Relaxed structures: ZrS2 on WSeS

In the stack, the two sheets are strained by up to about 3% to share a cell.

The stack (S10Se4W4Zr3), relaxed in r2SCAN+rVV10:
21
Lattice="6.4235 0 0 -3.2117 5.5629 0 0 0 23.4047" pbc="T T F"
Se 0 1.854 6.99
Se 3.212 1.854 6.99
Se -1.606 4.636 6.989
Se 1.606 4.635 6.99
W -0.001 0 8.701
W 3.213 0.001 8.701
W -1.606 2.782 8.701
W 1.606 2.78 8.701
S -0.003 1.855 10.241
S 3.213 1.855 10.243
S -1.604 4.64 10.234
S 1.607 4.631 10.238
S 4.591 0.172 13.535
S 1.38 2.024 13.533
S -1.833 3.874 13.539
Zr 0.31 0.171 14.962
Zr 3.523 2.025 14.963
Zr 0.311 3.879 14.963
S 2.451 0.17 16.393
S -0.76 2.024 16.394
S 2.451 3.878 16.394
